Relaxed structures from a DFT study of a free-standing 0.49 nm thick (11-20) film of Co (P63/mmc); 4 atomic layers

They can include metastable forms, forms that only their symmetry keeps from distorting, and reference structures, such as a clean host or a free molecule. Many lattices were held, and may come from another functional.

A film (8 Co atoms, net moment 13.8 μB), relaxed in PBEsol:
8
Lattice="3.9624 0 0 0 4.2505 0 0 0 18.7" pbc="T T F"
Co 0.991 1.48 7.625
Co 2.972 2.771 7.625
Co 2.972 0.679 8.694
Co 0.991 3.572 8.694
Co 0.991 1.447 10.006
Co 2.972 2.804 10.006
Co 2.972 0.646 11.075
Co 0.991 3.605 11.075
